Relaxed structures from a DFT study of Mg on Mo's site at the 1/2⟨111⟩ 71° mixed dislocation in Mo (Im-3m)

They can include metastable forms and reference structures, such as a clean host or a free molecule. Learned potentials proposed many of the starting structures, and made any amorphous part.

The defect in the dipole's cell (MgMo608), relaxed in PBEsol with the first 426 atoms held:
609
Lattice="37.2058 0 -0.4518 1.2365 31.0146 0.4354 0 0 8.1315" pbc="T T T"
Mo 36.503 13.11 -0.17
Mo 32.739 15.192 -0.154
Mo 25.064 1.937 -0.149
Mo 32.927 1.933 -0.083
Mo 28.993 4.07 -0.117
Mo 36.82 4.25 -0.085
Mo 21.181 4.267 -0.144
Mo 25.13 6.333 -0.12
Mo 32.86 6.316 -0.112
Mo 17.371 6.608 -0.111
Mo 28.992 8.49 -0.117
Mo 36.648 8.634 -0.127
Mo 21.357 8.67 -0.1
Mo 32.789 10.741 -0.128
Mo 25.204 10.775 -0.101
Mo 28.992 12.929 -0.115
Mo 21.506 13.174 -0.055
Mo 25.257 15.262 -0.067
Mo 13.905 9.036 0.001
Mo 17.725 11.089 -0.047
Mo 21.602 17.72 0.013
Mo 25.364 19.785 -0.009
Mo 10.41 11.468 0.111
Mo 25.914 24.302 0.098
Mo 22.092 26.64 0.133
Mo 6.924 9.01 0.228
Mo 2.95 15.581 0.2
Mo 26.207 28.594 0.22
Mo 22.271 30.952 0.219
Mo 3.434 6.584 0.337
Mo 3.089 11.046 0.273
Mo 30.236 26.26 0.323
Mo 30.23 30.675 0.32
Mo 3.693 2.279 0.429
Mo 7.634 4.643 0.438
Mo 34.261 28.602 0.422
Mo 38.205 30.953 0.424
Mo 34.562 24.32 0.545
Mo 11.747 2.535 0.604
Mo 19.779 2.158 0.719
Mo 15.888 4.507 0.737
Mo 11.963 6.821 0.708
Mo 35.222 15.301 0.719
Mo 35.098 19.82 0.652
Mo 31.366 21.813 0.748
Mo 27.685 1.873 0.775
Mo 35.569 2.031 0.842
Mo 31.592 4.093 0.797
Mo 23.794 4.17 0.767
Mo 27.705 6.286 0.785
Mo 35.445 6.386 0.794
Mo 19.969 6.503 0.786
Mo 31.546 8.502 0.784
Mo 23.896 8.584 0.795
Mo 16.336 8.886 0.841
Mo 27.727 10.72 0.792
Mo 35.31 10.815 0.764
Mo 20.198 10.967 0.831
Mo 31.505 12.939 0.774
Mo 23.987 13.062 0.827
Mo 27.742 15.172 0.808
Mo 31.481 17.376 0.753
Mo 27.792 19.628 0.838
Mo 20.321 15.509 0.894
Mo 24.059 17.587 0.887
Mo 24.305 22.133 0.948
Mo 9.275 9.206 1.041
Mo 12.848 11.391 0.952
Mo 1.182 26.657 0.961
Mo 5.542 11.198 1.137
Mo 1.664 17.777 1.082
Mo 28.678 24.198 1.081
Mo 24.753 26.512 1.052
Mo 20.862 28.861 1.069
Mo 24.936 30.825 1.146
Mo 6.079 6.699 1.244
Mo 1.978 8.735 1.219
Mo 1.771 13.242 1.159
Mo 28.894 28.484 1.185
Mo 2.253 4.361 1.279
Mo 32.871 30.719 1.268
Mo 2.436 0.066 1.365
Mo 6.379 2.417 1.367
Mo 33.007 26.376 1.351
Mo 36.948 28.74 1.36
Mo 10.405 4.759 1.465
Mo 37.551 19.973 1.516
Mo 37.207 24.435 1.452
Mo 18.37 0.067 1.57
Mo 22.428 2.039 1.639
Mo 14.434 2.425 1.569
Mo 37.691 15.438 1.589
Mo 33.953 17.482 1.607
Mo 33.717 22.009 1.561
Mo 30.302 1.872 1.702
Mo 26.396 4.1 1.68
Mo 34.199 4.157 1.712
Mo 18.549 4.379 1.656
Mo 30.28 6.28 1.691
Mo 22.553 6.41 1.687
Mo 14.726 6.717 1.691
Mo 26.442 8.519 1.693
Mo 34.1 8.553 1.686
Mo 18.83 8.77 1.719
Mo 30.258 10.707 1.687
Mo 22.694 10.862 1.719
Mo 26.483 12.975 1.71
Mo 34.012 13.005 1.66
Mo 30.241 15.144 1.683
Mo 30.231 19.551 1.678
Mo 15.277 11.234 1.798
Mo 19.039 13.299 1.776
Mo 22.786 15.382 1.77
Mo 26.517 17.452 1.752
Mo 22.916 19.93 1.836
Mo 26.736 21.983 1.788
Mo 11.562 9.219 1.891
Mo 23.269 24.411 1.9
Mo 7.973 11.368 1.982
Mo 4.231 13.387 2.03
Mo 27.464 26.366 2.005
Mo 23.527 28.731 1.992
Mo 0.83 6.478 2.149
Mo 4.482 8.855 2.097
Mo 0.609 10.919 2.105
Mo 27.591 30.718 2.084
Mo 1.02 2.149 2.216
Mo 4.919 4.491 2.198
Mo 8.834 6.815 2.218
Mo 31.571 28.487 2.169
Mo 35.532 30.827 2.206
Mo 9.07 2.532 2.331
Mo 31.807 24.203 2.282
Mo 35.722 26.528 2.302
Mo 36.159 22.164 2.403
Mo 17.114 2.289 2.507
Mo 13.177 4.653 2.495
Mo 36.503 13.11 2.54
Mo 36.41 17.632 2.47
Mo 32.668 19.651 2.517
Mo 25.064 1.937 2.562
Mo 32.927 1.933 2.628
Mo 28.993 4.07 2.593
Mo 36.82 4.25 2.625
Mo 21.181 4.267 2.567
Mo 25.13 6.333 2.59
Mo 32.86 6.316 2.599
Mo 17.371 6.608 2.6
Mo 28.992 8.49 2.594
Mo 36.648 8.634 2.584
Mo 21.357 8.67 2.61
Mo 32.789 10.741 2.583
Mo 25.204 10.775 2.61
Mo 28.992 12.929 2.596
Mo 32.739 15.192 2.556
Mo 25.257 15.262 2.644
Mo 28.991 17.365 2.607
Mo 29.079 21.8 2.609
Mo 13.905 9.036 2.712
Mo 17.725 11.089 2.663
Mo 21.506 13.174 2.656
Mo 21.602 17.72 2.723
Mo 25.364 19.785 2.702
Mo 2.414 28.87 2.735
Mo 10.41 11.467 2.822
Mo 25.915 24.302 2.808
Mo 22.092 26.64 2.843
Mo 6.924 9.01 2.939
Mo 2.95 15.581 2.911
Mo 26.207 28.594 2.931
Mo 22.271 30.952 2.93
Mo 3.434 6.584 3.047
Mo 3.089 11.046 2.983
Mo 30.236 26.26 3.034
Mo 30.23 30.675 3.031
Mo 3.693 2.279 3.139
Mo 7.634 4.643 3.148
Mo 34.261 28.602 3.132
Mo 38.205 30.953 3.135
Mo 11.747 2.535 3.315
Mo 34.562 24.32 3.256
Mo 19.779 2.158 3.43
Mo 15.888 4.507 3.448
Mo 11.963 6.821 3.419
Mo 35.222 15.301 3.429
Mo 35.098 19.82 3.363
Mo 27.685 1.873 3.485
Mo 31.592 4.093 3.508
Mo 23.794 4.17 3.477
Mo 27.705 6.286 3.495
Mo 35.445 6.386 3.505
Mo 19.969 6.503 3.497
Mo 31.546 8.502 3.495
Mo 23.896 8.584 3.505
Mo 27.727 10.72 3.502
Mo 35.31 10.815 3.475
Mo 20.198 10.967 3.542
Mo 31.505 12.939 3.485
Mo 23.987 13.062 3.537
Mo 27.742 15.172 3.518
Mo 31.481 17.376 3.464
Mo 27.792 19.628 3.548
Mo 31.366 21.813 3.458
Mo 35.569 2.031 3.553
Mo 16.336 8.886 3.552
Mo 20.321 15.509 3.605
Mo 24.059 17.587 3.598
Mo 12.848 11.391 3.662
Mo 24.305 22.133 3.658
Mo 1.182 26.657 3.671
Mo 9.274 9.205 3.752
Mo 5.542 11.198 3.848
Mo 1.664 17.777 3.792
Mo 28.677 24.197 3.791
Mo 24.753 26.512 3.762
Mo 20.862 28.861 3.78
Mo 1.978 8.735 3.929
Mo 1.771 13.242 3.869
Mo 28.894 28.484 3.895
Mo 24.936 30.825 3.857
Mo 2.253 4.361 3.99
Mo 6.079 6.699 3.954
Mo 32.871 30.719 3.978
Mo 2.436 0.066 4.075
Mo 6.379 2.417 4.078
Mo 33.007 26.376 4.062
Mo 36.948 28.74 4.071
Mo 10.405 4.759 4.176
Mo 37.551 19.973 4.227
Mo 37.207 24.435 4.163
Mo 18.37 0.067 4.28
Mo 22.428 2.039 4.349
Mo 14.434 2.425 4.279
Mo 37.691 15.438 4.299
Mo 33.953 17.482 4.318
Mo 33.717 22.009 4.271
Mo 30.302 1.872 4.413
Mo 26.396 4.1 4.39
Mo 34.199 4.157 4.423
Mo 18.549 4.379 4.367
Mo 30.28 6.28 4.402
Mo 22.553 6.41 4.398
Mo 14.726 6.717 4.402
Mo 26.442 8.519 4.404
Mo 34.1 8.553 4.396
Mo 18.83 8.77 4.429
Mo 30.258 10.707 4.397
Mo 22.694 10.862 4.429
Mo 26.483 12.975 4.42
Mo 34.012 13.005 4.37
Mo 30.241 15.144 4.393
Mo 30.231 19.551 4.388
Mo 15.277 11.234 4.509
Mo 19.039 13.299 4.487
Mo 22.786 15.382 4.48
Mo 26.517 17.452 4.462
Mo 22.916 19.93 4.547
Mo 26.736 21.983 4.498
Mo 11.562 9.219 4.602
Mo 23.269 24.411 4.61
Mo 7.973 11.368 4.693
Mo 4.231 13.387 4.741
Mo 27.464 26.366 4.715
Mo 23.527 28.731 4.703
Mo 4.482 8.855 4.808
Mo 0.609 10.919 4.816
Mo 27.591 30.718 4.794
Mo 1.02 2.149 4.926
Mo 4.919 4.491 4.909
Mo 0.83 6.478 4.86
Mo 8.834 6.815 4.928
Mo 31.571 28.487 4.879
Mo 35.532 30.827 4.917
Mo 9.07 2.532 5.041
Mo 31.806 24.204 4.992
Mo 35.722 26.528 5.012
Mo 36.159 22.164 5.113
Mo 17.114 2.289 5.218
Mo 13.177 4.653 5.205
Mo 36.41 17.632 5.18
Mo 32.668 19.651 5.228
Mo 25.064 1.937 5.272
Mo 32.927 1.933 5.338
Mo 28.993 4.07 5.304
Mo 36.82 4.25 5.336
Mo 21.181 4.267 5.277
Mo 25.13 6.333 5.301
Mo 32.86 6.316 5.309
Mo 17.371 6.608 5.31
Mo 28.992 8.49 5.304
Mo 36.648 8.634 5.294
Mo 21.357 8.67 5.321
Mo 32.788 10.741 5.293
Mo 25.204 10.775 5.32
Mo 28.992 12.929 5.307
Mo 36.503 13.11 5.251
Mo 32.739 15.192 5.267
Mo 28.991 17.365 5.318
Mo 29.079 21.8 5.319
Mo 13.905 9.036 5.422
Mo 17.725 11.089 5.374
Mo 21.506 13.174 5.366
Mo 25.257 15.262 5.354
Mo 21.602 17.721 5.434
Mo 25.364 19.785 5.412
Mo 2.414 28.87 5.445
Mo 10.41 11.467 5.532
Mo 25.914 24.302 5.519
Mo 6.924 9.01 5.649
Mo 2.95 15.581 5.621
Mo 22.092 26.64 5.554
Mo 26.207 28.594 5.641
Mo 22.271 30.952 5.64
Mo 3.089 11.046 5.694
Mo 30.235 26.26 5.744
Mo 30.23 30.675 5.741
Mo 3.693 2.279 5.85
Mo 3.434 6.584 5.758
Mo 34.261 28.602 5.843
Mo 38.205 30.953 5.845
Mo 7.634 4.642 5.859
Mo 11.747 2.535 6.025
Mo 34.561 24.32 5.966
Mo 19.779 2.158 6.14
Mo 11.963 6.821 6.129
Mo 35.222 15.301 6.14
Mo 35.098 19.82 6.073
Mo 27.685 1.873 6.196
Mo 31.592 4.093 6.218
Mo 23.794 4.17 6.188
Mo 15.888 4.507 6.158
Mo 27.705 6.286 6.206
Mo 35.445 6.386 6.215
Mo 19.969 6.503 6.207
Mo 31.546 8.502 6.205
Mo 23.896 8.584 6.216
Mo 27.727 10.72 6.213
Mo 35.31 10.815 6.185
Mo 31.505 12.939 6.195
Mo 23.987 13.062 6.248
Mo 27.742 15.172 6.229
Mo 31.481 17.376 6.174
Mo 31.366 21.813 6.169
Mo 35.569 2.031 6.263
Mo 16.336 8.886 6.262
Mo 20.198 10.967 6.252
Mo 20.321 15.509 6.315
Mo 24.059 17.587 6.308
Mo 27.792 19.628 6.259
Mo 12.848 11.39 6.373
Mo 24.305 22.133 6.369
Mo 1.182 26.657 6.382
Mo 9.274 9.206 6.463
Mo 1.664 17.777 6.503
Mo 28.677 24.197 6.502
Mo 24.753 26.512 6.473
Mo 20.862 28.861 6.49
Mo 1.978 8.735 6.64
Mo 5.542 11.198 6.558
Mo 1.771 13.242 6.58
Mo 28.894 28.484 6.606
Mo 24.936 30.826 6.567
Mo 2.253 4.361 6.7
Mo 6.079 6.699 6.665
Mo 32.871 30.719 6.689
Mo 2.436 0.066 6.786
Mo 6.379 2.417 6.789
Mo 33.007 26.376 6.772
Mo 36.948 28.74 6.781
Mo 10.405 4.758 6.887
Mo 37.551 19.973 6.937
Mo 37.207 24.435 6.873
Mo 18.37 0.067 6.991
Mo 14.434 2.425 6.99
Mo 37.691 15.438 7.009
Mo 33.953 17.482 7.028
Mo 33.717 22.009 6.981
Mo 30.302 1.872 7.124
Mo 22.428 2.039 7.06
Mo 26.396 4.1 7.101
Mo 34.199 4.157 7.134
Mo 18.549 4.379 7.078
Mo 30.28 6.28 7.113
Mo 22.553 6.41 7.109
Mo 14.726 6.717 7.113
Mo 26.442 8.519 7.115
Mo 34.1 8.553 7.107
Mo 18.83 8.77 7.14
Mo 30.258 10.707 7.108
Mo 22.694 10.862 7.14
Mo 26.483 12.975 7.131
Mo 34.012 13.005 7.081
Mo 30.241 15.144 7.104
Mo 30.231 19.551 7.098
Mo 15.277 11.234 7.22
Mo 19.039 13.299 7.198
Mo 22.786 15.382 7.191
Mo 26.517 17.452 7.172
Mo 26.736 21.983 7.208
Mo 11.562 9.219 7.313
Mo 22.916 19.93 7.257
Mo 23.269 24.411 7.32
Mo 7.973 11.368 7.404
Mo 27.464 26.366 7.425
Mo 23.527 28.731 7.413
Mo 4.482 8.855 7.519
Mo 0.609 10.919 7.527
Mo 4.231 13.387 7.452
Mo 27.591 30.718 7.504
Mo 1.02 2.149 7.637
Mo 4.919 4.491 7.62
Mo 0.83 6.478 7.571
Mo 8.834 6.815 7.639
Mo 31.571 28.487 7.589
Mo 35.532 30.827 7.627
Mo 31.807 24.204 7.702
Mo 35.722 26.528 7.722
Mo 9.07 2.532 7.752
Mo 36.159 22.164 7.823
Mo 17.114 2.289 7.929
Mo 13.177 4.653 7.916
Mo 36.41 17.632 7.89
Mo 32.668 19.651 7.938
Mo 28.991 17.365 8.028
Mo 29.078 21.8 8.029
Mo 2.414 28.87 8.156
Mo 14.124 13.566 0.038
Mo 17.856 15.636 0.019
Mo 10.399 15.873 0.105
Mo 21.81 22.249 0.071
Mo 6.688 13.537 0.182
Mo 7.77 0.3 0.521
Mo 15.707 0.196 0.643
Mo 16.583 13.43 0.902
Mo 5.072 28.987 0.946
Mo 9.16 13.642 1.036
Mo 12.899 15.848 0.98
Mo 16.654 17.957 0.962
Mo 9.135 18.075 1.008
Mo 20.443 20.052 0.958
Mo 5.333 20.205 1.024
Mo 12.934 20.259 0.979
Mo 1.454 22.284 1.022
Mo 16.751 22.433 0.987
Mo 9.05 22.514 0.985
Mo 20.672 24.515 1.003
Mo 5.198 24.632 0.994
Mo 12.961 24.771 0.984
Mo 16.845 26.848 1.022
Mo 9.047 26.929 0.984
Mo 12.956 29.143 1.014
Mo 5.419 15.718 1.071
Mo 10.411 0.344 1.468
Mo 19.136 17.844 1.843
Mo 11.65 13.653 1.893
Mo 7.903 15.828 1.944
Mo 15.384 15.758 1.854
Mo 11.65 18.083 1.903
Mo 15.442 20.239 1.889
Mo 7.848 20.274 1.916
Mo 19.282 22.349 1.89
Mo 3.996 22.384 1.914
Mg 11.649 22.53 1.904
Mo 7.776 24.705 1.899
Mo 15.516 24.688 1.908
Mo 3.821 26.769 1.873
Mo 19.461 26.752 1.932
Mo 11.649 26.953 1.905
Mo 7.716 29.084 1.873
Mo 15.576 29.08 1.935
Mo 4.138 17.908 1.959
Mo 5.108 0.194 2.293
Mo 13.05 0.301 2.415
Mo 14.124 13.567 2.748
Mo 17.856 15.636 2.728
Mo 10.4 15.876 2.816
Mo 6.631 18.015 2.839
Mo 14.161 18.038 2.794
Mo 2.826 20.1 2.845
Mo 17.947 20.158 2.78
Mo 10.364 20.272 2.83
Mo 21.814 22.249 2.78
Mo 6.536 22.464 2.819
Mo 14.246 22.496 2.823
Mo 2.605 24.541 2.801
Mo 18.087 24.608 2.811
Mo 10.336 24.776 2.824
Mo 6.444 26.861 2.786
Mo 14.248 26.922 2.825
Mo 10.339 29.145 2.796
Mo 6.687 13.534 2.892
Mo 18.213 28.98 2.859
Mo 7.769 0.301 3.232
Mo 15.705 0.193 3.353
Mo 16.582 13.433 3.612
Mo 9.159 13.641 3.746
Mo 12.9 15.845 3.692
Mo 16.655 17.955 3.673
Mo 9.136 18.08 3.722
Mo 20.445 20.051 3.668
Mo 5.331 20.204 3.735
Mo 12.902 20.318 3.693
Mo 1.458 22.283 3.732
Mo 16.746 22.435 3.702
Mo 9.121 22.516 3.699
Mo 20.673 24.515 3.713
Mo 5.196 24.632 3.705
Mo 12.923 24.709 3.699
Mo 16.847 26.85 3.732
Mo 9.051 26.926 3.699
Mo 5.071 28.988 3.656
Mo 12.957 29.145 3.724
Mo 5.418 15.717 3.78
Mo 10.41 0.343 4.179
Mo 11.649 13.654 4.604
Mo 15.385 15.755 4.566
Mo 19.135 17.846 4.555
Mo 11.654 18.083 4.617
Mo 15.439 20.236 4.603
Mo 7.846 20.277 4.631
Mo 19.289 22.349 4.601
Mo 3.992 22.385 4.626
Mo 7.774 24.701 4.614
Mo 15.515 24.691 4.624
Mo 3.823 26.769 4.584
Mo 19.46 26.751 4.643
Mo 11.652 26.953 4.619
Mo 7.712 29.09 4.584
Mo 15.578 29.083 4.648
Mo 7.9 15.822 4.655
Mo 4.139 17.908 4.67
Mo 11.649 22.528 4.662
Mo 5.11 0.191 5.003
Mo 13.05 0.304 5.125
Mo 17.858 15.635 5.438
Mo 14.124 13.563 5.457
Mo 10.397 15.874 5.524
Mo 6.631 18.013 5.547
Mo 14.155 18.048 5.499
Mo 17.949 20.16 5.487
Mo 10.379 20.301 5.525
Mo 21.81 22.248 5.49
Mo 6.549 22.464 5.522
Mo 14.21 22.498 5.518
Mo 2.602 24.542 5.51
Mo 18.089 24.607 5.519
Mo 10.355 24.747 5.52
Mo 6.444 26.864 5.493
Mo 14.241 26.912 5.528
Mo 10.338 29.145 5.504
Mo 6.688 13.536 5.603
Mo 2.824 20.098 5.555
Mo 18.216 28.981 5.569
Mo 7.77 0.303 5.944
Mo 15.705 0.193 6.064
Mo 16.582 13.432 6.323
Mo 12.901 15.847 6.404
Mo 16.652 17.956 6.385
Mo 9.14 18.085 6.436
Mo 20.445 20.05 6.38
Mo 5.33 20.207 6.448
Mo 12.918 20.289 6.415
Mo 1.458 22.283 6.443
Mo 16.738 22.434 6.415
Mo 9.085 22.515 6.422
Mo 20.675 24.517 6.425
Mo 5.196 24.63 6.418
Mo 12.941 24.741 6.42
Mo 9.054 26.92 6.413
Mo 16.845 26.851 6.445
Mo 5.069 28.988 6.369
Mo 12.957 29.144 6.437
Mo 9.16 13.639 6.458
Mo 5.417 15.716 6.493
Mo 10.412 0.343 6.889
Mo 11.65 13.654 7.313
Mo 15.386 15.753 7.275
Mo 19.134 17.844 7.264
Mo 11.645 18.084 7.319
Mo 15.444 20.243 7.305
Mo 7.851 20.27 7.333
Mo 19.286 22.349 7.309
Mo 3.989 22.384 7.334
Mo 11.649 22.529 7.279
Mo 7.777 24.708 7.316
Mo 15.519 24.684 7.325
Mo 3.822 26.768 7.294
Mo 11.644 26.954 7.322
Mo 7.714 29.087 7.292
Mo 7.901 15.825 7.363
Mo 4.139 17.909 7.379
Mo 19.459 26.752 7.352
Mo 15.58 29.086 7.356
Mo 5.11 0.191 7.714
Mo 13.051 0.303 7.836
Mo 14.158 18.044 8.212
Mo 17.949 20.157 8.2
Mo 10.396 20.333 8.247
Mo 6.541 22.466 8.236
Mo 14.173 22.499 8.24
Mo 2.603 24.541 8.223
Mo 18.089 24.609 8.232
Mo 10.374 24.716 8.242
Mo 6.442 26.863 8.206
Mo 14.244 26.919 8.241
Mo 10.339 29.147 8.217
Mo 6.629 18.013 8.259
Mo 2.825 20.099 8.267
Mo 18.214 28.981 8.281

The defect in the perfect supercell (MgMo215), relaxed in PBEsol with the first 36 atoms held:
216
Lattice="20.444 0 -0.9035 11.4997 19.9182 0 0 0 8.1315" pbc="T T T"
Mo 7.667 8.853 0
Mo 11.5 11.066 0
Mo 23 13.279 0
Mo 19.166 15.492 0
Mo 10.222 8.853 0.904
Mo 6.389 11.066 0.904
Mo 17.889 13.279 0.904
Mo 21.722 15.492 0.904
Mo 8.944 6.639 1.807
Mo 8.944 11.066 1.807
Mo 20.444 13.279 1.807
Mo 20.444 17.705 1.807
Mo 7.667 8.853 2.711
Mo 11.5 11.066 2.711
Mo 23 13.279 2.711
Mo 19.166 15.492 2.711
Mo 10.222 8.853 3.614
Mo 6.389 11.066 3.614
Mo 17.889 13.279 3.614
Mo 21.722 15.492 3.614
Mo 8.944 6.639 4.518
Mo 8.944 11.066 4.518
Mo 20.444 13.279 4.518
Mo 20.444 17.705 4.518
Mo 7.667 8.853 5.421
Mo 11.5 11.066 5.421
Mo 23 13.279 5.421
Mo 19.166 15.492 5.421
Mo 10.222 8.853 6.325
Mo 6.389 11.066 6.325
Mo 17.889 13.279 6.325
Mo 21.722 15.492 6.325
Mo 8.944 6.639 7.228
Mo 8.944 11.066 7.228
Mo 20.444 13.279 7.228
Mo 20.444 17.705 7.228
Mo 24.276 6.641 -0.903
Mo 7.666 0 0.001
Mo 3.838 2.214 -0.007
Mo 11.504 2.213 -0.001
Mg 19.166 2.213 0
Mo 7.666 4.426 0.001
Mo 15.329 4.43 0.002
Mo 11.499 6.64 0.001
Mo 19.167 6.643 0
Mo 15.334 8.851 0.002
Mo 22.999 8.852 -0.002
Mo 19.167 11.065 0.001
Mo 7.666 13.279 0.001
Mo 15.335 13.276 0
Mo 11.499 15.494 0.002
Mo 26.834 15.493 0.003
Mo 15.331 17.706 0
Mo 22.999 17.706 0
Mo 26.828 19.916 0.002
Mo 10.222 0 0.903
Mo 6.385 2.213 0.905
Mo 14.05 2.213 0.912
Mo 2.56 4.429 0.903
Mo 10.223 4.426 0.903
Mo 17.865 4.467 0.923
Mo 6.389 6.639 0.904
Mo 14.057 6.639 0.904
Mo 21.724 6.644 0.909
Mo 17.889 8.851 0.902
Mo 14.054 11.07 0.904
Mo 21.723 11.066 0.903
Mo 10.222 13.28 0.904
Mo 25.554 13.277 0.903
Mo 14.054 15.494 0.903
Mo 29.387 15.494 0.904
Mo 10.221 17.703 0.904
Mo 17.89 17.705 0.904
Mo 25.557 17.705 0.904
Mo 14.06 19.915 0.903
Mo 29.365 19.88 0.924
Mo 5.108 0.001 1.807
Mo 12.777 0 1.809
Mo 20.429 0.024 1.793
Mo 1.322 2.214 1.825
Mo 8.948 2.213 1.807
Mo 16.635 2.213 1.794
Mo 5.108 4.426 1.806
Mo 12.777 4.426 1.809
Mo 20.432 4.404 1.793
Mo 16.611 6.64 1.807
Mo 5.112 8.853 1.807
Mo 12.776 8.855 1.808
Mo 20.445 8.853 1.807
Mo 16.611 11.065 1.808
Mo 24.278 11.067 1.807
Mo 12.778 13.278 1.808
Mo 16.61 15.492 1.806
Mo 24.276 15.492 1.807
Mo 12.78 17.701 1.812
Mo 28.11 17.706 1.806
Mo 7.668 0.001 2.711
Mo 15.326 0.001 2.716
Mo 3.831 2.214 2.709
Mo 11.498 2.213 2.711
Mo 7.669 4.425 2.711
Mo 15.327 4.425 2.716
Mo 23.001 4.434 2.714
Mo 3.833 6.641 2.71
Mo 11.501 6.64 2.712
Mo 19.171 6.645 2.714
Mo 15.33 8.856 2.713
Mo 23 8.854 2.711
Mo 19.167 11.064 2.711
Mo 7.666 13.279 2.711
Mo 15.333 13.28 2.71
Mo 11.5 15.494 2.712
Mo 26.831 15.488 2.713
Mo 15.333 17.705 2.711
Mo 23 17.705 2.712
Mo 19.162 2.212 2.758
Mo 10.22 -0.001 3.613
Mo 6.393 2.213 3.615
Mo 14.063 2.213 3.615
Mo 10.22 4.428 3.614
Mo 17.884 4.435 3.618
Mo 6.388 6.639 3.615
Mo 14.058 6.641 3.612
Mo 21.72 6.635 3.612
Mo 17.887 8.852 3.612
Mo 14.056 11.066 3.615
Mo 21.723 11.069 3.613
Mo 10.22 13.281 3.615
Mo 25.556 13.281 3.614
Mo 14.056 15.49 3.614
Mo 29.386 15.494 3.611
Mo 10.225 17.7 3.619
Mo 17.888 17.706 3.615
Mo 25.557 17.704 3.612
Mo 14.056 19.913 3.617
Mo 29.383 19.911 3.62
Mo 5.11 0.003 4.515
Mo 12.777 0.003 4.521
Mo 1.288 2.214 4.52
Mo 8.944 2.213 4.518
Mo 16.6 2.214 4.516
Mo 5.112 4.424 4.514
Mo 12.778 4.423 4.521
Mo 20.449 4.435 4.512
Mo 16.616 6.632 4.519
Mo 24.276 6.641 4.52
Mo 5.113 8.854 4.516
Mo 12.775 8.854 4.52
Mo 20.447 8.851 4.521
Mo 16.612 11.068 4.519
Mo 24.277 11.064 4.518
Mo 12.777 13.277 4.517
Mo 16.613 15.491 4.516
Mo 24.275 15.491 4.52
Mo 12.773 17.713 4.517
Mo 28.113 17.711 4.52
Mo 7.668 -0.002 5.422
Mo 3.825 2.214 5.421
Mo 11.495 2.213 5.421
Mo 19.17 2.215 5.375
Mo 7.668 4.428 5.422
Mo 15.332 4.433 5.419
Mo 11.5 6.639 5.421
Mo 19.163 6.645 5.417
Mo 15.333 8.855 5.422
Mo 23.002 8.857 5.419
Mo 19.168 11.064 5.42
Mo 7.666 13.277 5.423
Mo 15.332 13.279 5.42
Mo 11.501 15.494 5.424
Mo 26.833 15.492 5.422
Mo 15.33 17.704 5.424
Mo 23 17.706 5.421
Mo 11.504 19.911 5.418
Mo 26.831 19.911 5.419
Mo 2.561 0.002 6.32
Mo 10.219 0.001 6.325
Mo 17.9 0.023 6.34
Mo 6.391 2.213 6.325
Mo 14.058 2.213 6.327
Mo 21.697 2.214 6.339
Mo 2.562 4.426 6.32
Mo 10.22 4.426 6.325
Mo 17.903 4.403 6.339
Mo 6.388 6.64 6.324
Mo 14.055 6.641 6.325
Mo 21.723 6.639 6.326
Mo 17.889 8.851 6.323
Mo 14.056 11.064 6.325
Mo 21.723 11.066 6.325
Mo 10.221 13.281 6.325
Mo 25.555 13.278 6.325
Mo 14.058 15.489 6.323
Mo 10.218 17.7 6.322
Mo 17.887 17.705 6.324
Mo 25.555 17.704 6.326
Mo 5.111 0 7.227
Mo 12.78 0.001 7.229
Mo 8.94 2.213 7.229
Mo 16.567 2.213 7.211
Mo 5.111 4.426 7.227
Mo 12.78 4.426 7.229
Mo 20.467 4.465 7.209
Mo 16.608 6.645 7.223
Mo 5.112 8.853 7.229
Mo 12.778 8.853 7.229
Mo 20.445 8.851 7.228
Mo 16.611 11.067 7.228
Mo 24.279 11.068 7.229
Mo 12.778 13.28 7.228
Mo 8.943 15.492 7.229
Mo 16.612 15.49 7.228
Mo 24.277 15.492 7.229
Mo 12.777 17.706 7.229
Mo 28.109 17.701 7.224
Mo 11.523 19.878 8.113
